Relaxed structures from a DFT study of interstitial Ni at the P core of the 30° Shockley partial in GaP (F-43m)

They can include metastable forms and reference structures, such as a clean host or a free molecule. Learned potentials proposed many of the starting structures, and made any amorphous part.

The defect in the perfect supercell (Ga288NiP288, charge +1, net moment 1 μB), relaxed in r2SCAN:
577
Lattice="20.0321 -18.8864 0 20.0321 18.8864 0 0 0 15.4207" pbc="T T T"
P 20.029 -16.529 0.002
Ga 22.258 -15.741 0.001
P 15.58 -13.376 0.002
P 22.256 -13.38 0.001
Ga 17.807 -12.589 0.002
Ga 24.482 -12.592 0.001
P 11.128 -10.229 0.002
P 17.805 -10.23 0.002
P 24.482 -10.231 0.001
Ga 13.354 -9.442 0.002
Ga 20.031 -9.443 0.001
Ga 26.706 -9.444 0.002
P 13.354 -7.082 0.001
P 20.03 -7.083 0.001
P 26.704 -7.082 0.003
Ga 8.905 -6.295 0.001
Ga 15.579 -6.296 0.001
Ga 22.254 -6.295 0.002
Ga 28.922 -6.286 0.018
P 8.904 -3.934 0.001
P 15.579 -3.935 0.001
P 22.254 -3.935 0.002
P 28.917 -3.929 0.011
P 35.603 -3.887 0.025
Ga 4.457 -3.147 0.001
Ga 11.13 -3.148 0.001
Ga 17.804 -3.149 0.001
Ga 24.477 -3.146 0.003
Ga 31.124 -3.113 0.032
P 4.452 -0.786 0.001
P 11.129 -0.787 0.001
P 17.805 -0.788 0.001
P 24.48 -0.786 0.003
P 31.149 -0.763 0.016
P 37.83 -0.797 0.003
Ga 0.002 -0.004 0.002
Ga 6.679 0 0.001
Ga 13.354 -0.002 0.001
Ga 20.03 -0.001 0.002
Ga 26.702 0.004 0.006
Ga 33.375 0.015 0.02
P 6.677 2.362 0.001
P 13.354 2.361 0
P 20.031 2.36 0.001
P 26.706 2.363 0.003
P 33.384 2.37 0.005
Ga 8.903 3.146 0
Ga 15.58 3.143 0
Ga 22.256 3.147 0.002
Ga 28.931 3.151 0.004
Ga 35.613 3.152 0.004
P 8.901 5.509 0
P 15.582 5.507 -0.001
P 22.258 5.508 0.001
P 28.934 5.51 0.002
Ga 11.127 6.288 -0.001
Ga 17.809 6.289 0
Ga 24.484 6.296 0.002
Ga 31.159 6.299 0.003
P 11.124 8.659 -0.001
P 17.812 8.653 -0.001
P 24.485 8.656 0.001
Ga 20.041 9.438 0
Ga 26.711 9.444 0.001
P 13.33 11.774 0.045
P 20.04 11.8 0.001
P 26.711 11.804 0.001
Ga 22.268 12.591 0.001
P 22.261 14.951 0.001
Ga 18.921 -15.736 1.93
P 18.919 -13.377 1.929
P 25.595 -13.378 1.929
Ga 14.467 -12.588 1.93
Ga 21.145 -12.591 1.929
P 14.467 -10.229 1.929
P 21.144 -10.23 1.929
P 27.82 -10.231 1.929
Ga 10.016 -9.442 1.929
Ga 16.693 -9.442 1.929
Ga 23.368 -9.443 1.929
P 10.016 -7.082 1.929
P 16.692 -7.082 1.929
P 23.366 -7.083 1.929
P 30.029 -7.083 1.942
Ga 12.242 -6.295 1.929
Ga 18.917 -6.296 1.929
Ga 25.589 -6.294 1.932
P 5.566 -3.934 1.928
P 12.242 -3.935 1.929
P 18.917 -3.935 1.929
P 25.587 -3.933 1.933
P 32.265 -3.928 1.941
Ga 7.793 -3.147 1.928
Ga 14.467 -3.149 1.929
Ga 21.141 -3.148 1.93
Ga 27.806 -3.14 1.941
P 1.114 -0.786 1.93
P 7.79 -0.786 1.929
P 14.467 -0.787 1.928
P 21.142 -0.787 1.929
P 27.815 -0.782 1.935
P 34.493 -0.763 1.944
Ga 3.342 0.001 1.929
Ga 10.017 -0.001 1.928
Ga 16.692 -0.002 1.928
Ga 23.367 0.001 1.931
Ga 30.034 0.016 1.946
Ga 36.727 0.005 1.935
P 3.338 2.361 1.929
P 10.015 2.361 1.928
P 16.693 2.36 1.927
P 23.369 2.361 1.93
P 30.043 2.371 1.935
P 36.726 2.363 1.93
Ga 5.565 3.147 1.929
Ga 12.241 3.145 1.928
Ga 18.919 3.145 1.928
Ga 25.593 3.15 1.931
Ga 32.269 3.156 1.935
P 12.241 5.51 1.928
P 18.921 5.507 1.928
P 25.596 5.509 1.929
P 32.272 5.514 1.931
Ga 7.788 6.293 1.929
Ga 14.468 6.287 1.926
Ga 21.147 6.293 1.928
Ga 27.821 6.297 1.93
P 14.471 8.659 1.928
P 21.148 8.654 1.928
P 27.823 8.657 1.929
Ga 10.011 9.441 1.935
Ga 16.7 9.435 1.926
Ga 23.375 9.443 1.929
P 23.374 11.803 1.929
Ga 18.94 12.59 1.931
Ga 25.601 12.591 1.929
P 18.926 14.948 1.936
Ga 21.156 15.742 1.93
Ga 32.245 -6.299 1.973
Ga 34.489 -3.113 1.97
P 16.706 11.808 1.951
P 20.032 -16.524 3.857
Ga 22.259 -15.738 3.857
P 15.58 -13.376 3.857
P 22.257 -13.378 3.857
Ga 17.806 -12.589 3.857
Ga 24.482 -12.591 3.857
P 11.129 -10.228 3.857
P 17.805 -10.23 3.857
P 24.481 -10.231 3.856
Ga 13.354 -9.442 3.857
Ga 20.031 -9.443 3.857
Ga 26.705 -9.444 3.857
P 13.354 -7.082 3.856
P 20.029 -7.083 3.857
P 26.699 -7.083 3.861
Ga 8.905 -6.295 3.856
Ga 15.58 -6.295 3.856
Ga 22.253 -6.295 3.857
Ga 28.918 -6.292 3.87
P 8.904 -3.934 3.856
P 15.579 -3.935 3.856
P 22.253 -3.935 3.858
P 28.925 -3.932 3.864
P 35.614 -3.929 3.869
Ga 4.457 -3.147 3.856
Ga 11.13 -3.148 3.856
Ga 17.804 -3.149 3.856
Ga 24.475 -3.146 3.861
Ga 31.146 -3.138 3.874
P 4.452 -0.786 3.856
P 11.129 -0.787 3.856
P 17.805 -0.788 3.856
P 24.479 -0.786 3.859
P 31.154 -0.78 3.866
P 37.839 -0.784 3.859
Ga 0.003 0.003 3.858
Ga 6.679 0 3.856
Ga 13.354 -0.002 3.856
Ga 20.03 -0.001 3.857
Ga 26.701 0.005 3.863
Ga 33.376 0.016 3.873
P 6.677 2.361 3.856
P 13.354 2.361 3.855
P 20.031 2.36 3.856
P 26.706 2.364 3.86
P 33.383 2.372 3.862
Ga 8.902 3.146 3.856
Ga 15.58 3.144 3.854
Ga 22.256 3.147 3.857
Ga 28.929 3.155 3.863
Ga 35.612 3.151 3.859
P 8.902 5.508 3.856
P 15.581 5.508 3.854
P 22.258 5.508 3.856
P 28.933 5.513 3.859
Ga 11.126 6.292 3.857
Ga 17.807 6.292 3.854
Ga 24.484 6.296 3.857
Ga 31.159 6.3 3.859
P 11.126 8.655 3.857
P 17.809 8.656 3.855
P 24.485 8.656 3.856
Ga 13.348 9.44 3.858
Ga 20.037 9.44 3.855
Ga 26.711 9.443 3.857
P 13.352 11.803 3.874
P 20.038 11.801 3.859
P 26.711 11.804 3.857
Ga 15.571 12.6 3.87
Ga 22.265 12.591 3.857
P 22.262 14.951 3.857
Ga 17.809 15.745 3.86
Ga 18.92 -15.736 5.785
P 18.919 -13.377 5.784
P 25.595 -13.378 5.784
Ga 14.467 -12.588 5.785
Ga 21.144 -12.59 5.784
P 14.467 -10.229 5.784
P 21.143 -10.23 5.784
P 27.819 -10.231 5.784
Ga 10.016 -9.441 5.785
Ga 16.693 -9.442 5.784
Ga 23.368 -9.443 5.784
Ga 30.042 -9.444 5.785
P 10.017 -7.081 5.784
P 16.692 -7.082 5.784
P 23.365 -7.083 5.785
P 30.042 -7.082 5.788
Ga 12.242 -6.295 5.784
Ga 18.917 -6.296 5.784
Ga 25.586 -6.294 5.787
Ga 32.264 -6.293 5.794
P 5.567 -3.935 5.783
P 12.242 -3.935 5.784
P 18.916 -3.935 5.784
P 25.59 -3.934 5.787
P 32.271 -3.933 5.79
Ga 7.793 -3.147 5.783
Ga 14.467 -3.148 5.784
Ga 21.14 -3.148 5.785
Ga 27.811 -3.143 5.79
Ga 34.494 -3.139 5.79
P 1.114 -0.786 5.784
P 7.79 -0.787 5.784
P 14.467 -0.787 5.783
P 21.142 -0.787 5.785
P 27.817 -0.784 5.789
P 34.498 -0.781 5.79
Ga 3.341 0.001 5.784
Ga 10.016 -0.001 5.784
Ga 16.692 -0.002 5.783
Ga 23.366 0.001 5.786
Ga 30.039 0.007 5.793
Ga 36.725 0.005 5.787
P 3.339 2.361 5.784
P 10.015 2.36 5.783
P 16.693 2.36 5.782
P 23.369 2.361 5.785
P 30.045 2.365 5.789
P 36.725 2.363 5.785
Ga 5.565 3.147 5.784
Ga 12.241 3.145 5.783
Ga 18.918 3.146 5.783
Ga 25.593 3.15 5.787
Ga 32.269 3.156 5.789
P 12.241 5.507 5.782
P 18.919 5.508 5.782
P 25.596 5.51 5.785
P 32.272 5.514 5.787
Ga 7.788 6.294 5.784
Ga 14.466 6.29 5.781
Ga 21.146 6.294 5.783
Ga 27.821 6.297 5.787
P 14.469 8.653 5.778
P 21.147 8.655 5.782
P 27.823 8.657 5.785
Ga 16.694 9.442 5.781
Ga 23.374 9.443 5.783
P 16.695 11.804 5.784
P 23.374 11.803 5.784
Ga 18.923 12.592 5.783
Ga 25.6 12.591 5.784
P 18.924 14.952 5.781
Ga 21.151 15.741 5.783
P 20.032 -16.524 7.712
Ga 22.259 -15.737 7.711
P 15.58 -13.376 7.712
P 22.257 -13.378 7.712
Ga 17.806 -12.589 7.712
Ga 24.482 -12.591 7.711
P 11.128 -10.228 7.713
P 17.805 -10.23 7.712
P 24.481 -10.231 7.711
Ga 13.354 -9.442 7.712
Ga 20.03 -9.443 7.712
Ga 26.704 -9.444 7.71
P 13.354 -7.082 7.712
P 20.028 -7.083 7.712
P 26.703 -7.083 7.713
Ga 8.905 -6.295 7.712
Ga 15.579 -6.296 7.712
Ga 22.252 -6.295 7.713
Ga 28.924 -6.294 7.712
P 8.904 -3.934 7.711
P 15.579 -3.935 7.712
P 22.253 -3.935 7.713
P 28.93 -3.934 7.715
P 35.617 -3.934 7.704
Ga 4.457 -3.147 7.71
Ga 11.129 -3.148 7.711
Ga 17.804 -3.149 7.712
Ga 24.476 -3.146 7.714
Ga 31.151 -3.143 7.71
P 4.453 -0.786 7.711
P 11.128 -0.787 7.711
P 17.804 -0.788 7.711
P 24.48 -0.786 7.714
P 31.158 -0.785 7.718
P 37.84 -0.785 7.711
Ga 0.003 0.003 7.711
Ga 6.679 0 7.711
Ga 13.354 -0.002 7.711
Ga 20.029 -0.001 7.711
Ga 26.703 0.004 7.715
Ga 33.382 0.008 7.714
P 6.677 2.361 7.711
P 13.354 2.36 7.71
P 20.031 2.36 7.71
P 26.706 2.363 7.715
P 33.385 2.366 7.714
Ga 8.902 3.146 7.711
Ga 15.58 3.143 7.709
Ga 22.256 3.147 7.712
Ga 28.931 3.149 7.717
Ga 35.611 3.152 7.712
P 8.902 5.507 7.71
P 15.582 5.504 7.706
P 22.258 5.508 7.71
P 28.934 5.509 7.715
Ga 11.127 6.291 7.709
Ga 17.806 6.293 7.709
Ga 24.483 6.296 7.712
Ga 31.159 6.3 7.713
P 11.127 8.654 7.709
P 17.808 8.656 7.707
P 24.485 8.656 7.71
Ga 13.352 9.437 7.703
Ga 20.035 9.442 7.708
Ga 26.711 9.444 7.712
P 13.357 11.799 7.708
P 20.034 11.803 7.709
P 26.711 11.805 7.711
Ga 15.581 12.592 7.711
Ga 22.262 12.591 7.71
P 22.263 14.952 7.708
Ga 17.811 15.743 7.707
Ga 18.921 -15.736 9.639
P 18.919 -13.377 9.639
P 25.595 -13.378 9.639
Ga 14.467 -12.589 9.64
Ga 21.145 -12.59 9.639
P 14.467 -10.23 9.64
P 21.143 -10.23 9.639
P 27.819 -10.232 9.637
Ga 10.016 -9.441 9.64
Ga 16.692 -9.443 9.639
Ga 23.368 -9.443 9.639
P 10.016 -7.081 9.639
P 16.692 -7.083 9.64
P 23.366 -7.083 9.64
P 30.042 -7.086 9.637
Ga 12.242 -6.295 9.639
Ga 18.916 -6.296 9.64
Ga 25.588 -6.295 9.638
Ga 32.264 -6.304 9.621
P 5.567 -3.934 9.638
P 12.241 -3.935 9.639
P 18.916 -3.935 9.639
P 25.59 -3.935 9.641
P 32.283 -3.944 9.628
Ga 7.793 -3.147 9.639
Ga 14.467 -3.149 9.639
Ga 21.14 -3.147 9.64
Ga 27.811 -3.144 9.637
Ga 34.504 -3.138 9.619
P 1.115 -0.786 9.638
P 7.79 -0.787 9.639
P 14.466 -0.788 9.639
P 21.142 -0.787 9.64
P 27.817 -0.785 9.643
P 34.5 -0.782 9.639
Ga 3.342 0.002 9.638
Ga 10.016 -0.001 9.639
Ga 16.692 -0.003 9.638
Ga 23.366 0.001 9.641
Ga 30.042 -0.002 9.644
Ga 36.728 0.006 9.637
P 3.339 2.361 9.639
P 10.015 2.36 9.638
P 16.693 2.358 9.636
P 23.368 2.361 9.64
P 30.047 2.359 9.646
P 36.726 2.364 9.639
Ga 5.565 3.147 9.638
Ga 12.24 3.144 9.638
Ga 18.919 3.144 9.637
Ga 25.593 3.15 9.641
Ga 32.27 3.154 9.639
P 12.241 5.506 9.636
P 18.921 5.505 9.634
P 25.595 5.51 9.64
P 32.272 5.512 9.64
Ga 7.788 6.293 9.637
Ga 14.468 6.285 9.632
Ga 21.147 6.293 9.637
Ga 27.821 6.297 9.641
P 14.473 8.647 9.624
P 21.149 8.654 9.634
P 27.822 8.657 9.64
Ga 10.01 9.438 9.633
Ga 16.696 9.441 9.633
Ga 23.375 9.443 9.637
P 16.695 11.805 9.639
P 23.375 11.803 9.636
Ga 18.924 12.591 9.635
Ga 25.601 12.592 9.638
P 18.93 14.951 9.628
Ga 21.156 15.741 9.634
P 35.633 -3.93 11.534
Ga 31.141 -3.159 11.524
Ga 13.353 9.42 11.543
P 13.361 11.785 11.538
Ga 17.826 15.747 11.549
P 20.033 -16.523 11.566
Ga 22.26 -15.737 11.566
P 15.58 -13.377 11.568
P 22.257 -13.377 11.567
Ga 17.806 -12.59 11.567
Ga 24.483 -12.592 11.566
P 11.128 -10.229 11.568
P 17.805 -10.23 11.567
P 24.481 -10.231 11.567
Ga 13.354 -9.443 11.567
Ga 20.031 -9.443 11.567
Ga 26.704 -9.446 11.564
P 13.354 -7.082 11.567
P 20.03 -7.083 11.567
P 26.7 -7.085 11.566
Ga 8.904 -6.295 11.567
Ga 15.579 -6.296 11.567
Ga 22.254 -6.295 11.568
Ga 28.919 -6.296 11.555
P 8.903 -3.934 11.566
P 15.579 -3.935 11.567
P 22.254 -3.935 11.568
P 28.922 -3.938 11.569
Ga 4.457 -3.147 11.566
Ga 11.129 -3.148 11.567
Ga 17.804 -3.149 11.567
Ga 24.477 -3.146 11.568
P 4.452 -0.787 11.566
P 11.128 -0.787 11.566
P 17.805 -0.788 11.566
P 24.479 -0.786 11.569
P 31.162 -0.796 11.579
P 37.842 -0.783 11.565
Ga 0.006 0.004 11.565
Ga 6.679 0 11.566
Ga 13.354 -0.003 11.566
Ga 20.029 -0.001 11.567
Ga 26.702 0.004 11.569
Ga 33.38 0.012 11.557
P 6.676 2.361 11.566
P 13.354 2.359 11.565
P 20.031 2.36 11.566
P 26.706 2.363 11.569
P 33.383 2.368 11.567
Ga 8.902 3.145 11.566
Ga 15.581 3.14 11.564
Ga 22.256 3.147 11.567
Ga 28.931 3.151 11.569
Ga 35.613 3.15 11.566
P 8.901 5.507 11.565
P 15.583 5.502 11.56
P 22.258 5.508 11.566
P 28.934 5.51 11.568
Ga 11.126 6.288 11.563
Ga 17.81 6.285 11.561
Ga 24.483 6.296 11.567
Ga 31.159 6.298 11.568
P 17.816 8.647 11.553
P 11.125 8.653 11.562
P 24.485 8.656 11.566
Ga 20.041 9.438 11.561
Ga 26.711 9.444 11.567
P 20.042 11.799 11.557
P 26.711 11.805 11.566
Ga 15.581 12.594 11.566
Ga 22.268 12.591 11.563
P 22.263 14.951 11.563
Ga 32.245 -6.388 13.441
Ga 34.546 -3.065 13.412
Ga 18.924 -15.734 13.494
P 18.92 -13.376 13.495
P 25.595 -13.378 13.494
Ga 14.467 -12.589 13.495
Ga 21.146 -12.59 13.494
P 14.467 -10.23 13.495
P 21.144 -10.23 13.495
P 27.818 -10.23 13.493
Ga 10.016 -9.442 13.495
Ga 16.693 -9.443 13.495
Ga 23.369 -9.443 13.494
P 10.016 -7.082 13.494
P 16.692 -7.083 13.495
P 23.367 -7.082 13.495
P 30.02 -7.078 13.498
Ga 12.242 -6.295 13.495
Ga 18.917 -6.296 13.495
Ga 25.59 -6.294 13.495
P 5.566 -3.934 13.494
P 12.241 -3.935 13.494
P 18.917 -3.935 13.495
P 25.591 -3.934 13.496
P 32.255 -3.886 13.517
Ga 7.793 -3.147 13.494
Ga 14.467 -3.149 13.494
Ga 21.141 -3.148 13.495
Ga 27.811 -3.141 13.498
P 1.113 -0.787 13.494
P 7.79 -0.787 13.494
P 14.467 -0.787 13.494
P 21.142 -0.787 13.495
P 27.816 -0.784 13.498
P 34.497 -0.74 13.5
Ga 3.342 0.001 13.495
Ga 10.016 -0.002 13.494
Ga 16.692 -0.003 13.494
Ga 23.366 0.001 13.496
Ga 30.038 0.005 13.499
Ga 36.739 0.012 13.493
P 3.338 2.361 13.494
P 10.015 2.36 13.493
P 16.693 2.359 13.493
P 23.369 2.361 13.495
P 30.045 2.363 13.496
P 36.728 2.368 13.496
Ga 5.565 3.147 13.494
Ga 12.241 3.143 13.493
Ga 18.919 3.144 13.494
Ga 25.593 3.15 13.496
Ga 32.27 3.153 13.496
P 12.241 5.508 13.492
P 18.92 5.507 13.492
P 25.596 5.51 13.495
P 32.272 5.511 13.496
Ga 7.789 6.293 13.493
Ga 14.47 6.277 13.487
Ga 21.147 6.293 13.493
Ga 27.821 6.297 13.495
P 14.482 8.646 13.467
P 21.148 8.654 13.492
P 27.822 8.657 13.495
Ga 10.011 9.435 13.488
Ga 16.714 9.421 13.482
Ga 23.375 9.443 13.494
P 16.718 11.785 13.472
P 23.374 11.804 13.493
Ga 18.946 12.582 13.487
Ga 25.601 12.592 13.494
P 18.928 14.942 13.476
Ga 21.158 15.74 13.491
Ni 33.752 -4.971 14.786
Ga 13.367 9.369 15.395
Ga 15.641 12.498 15.417
Ga 17.856 15.727 15.412
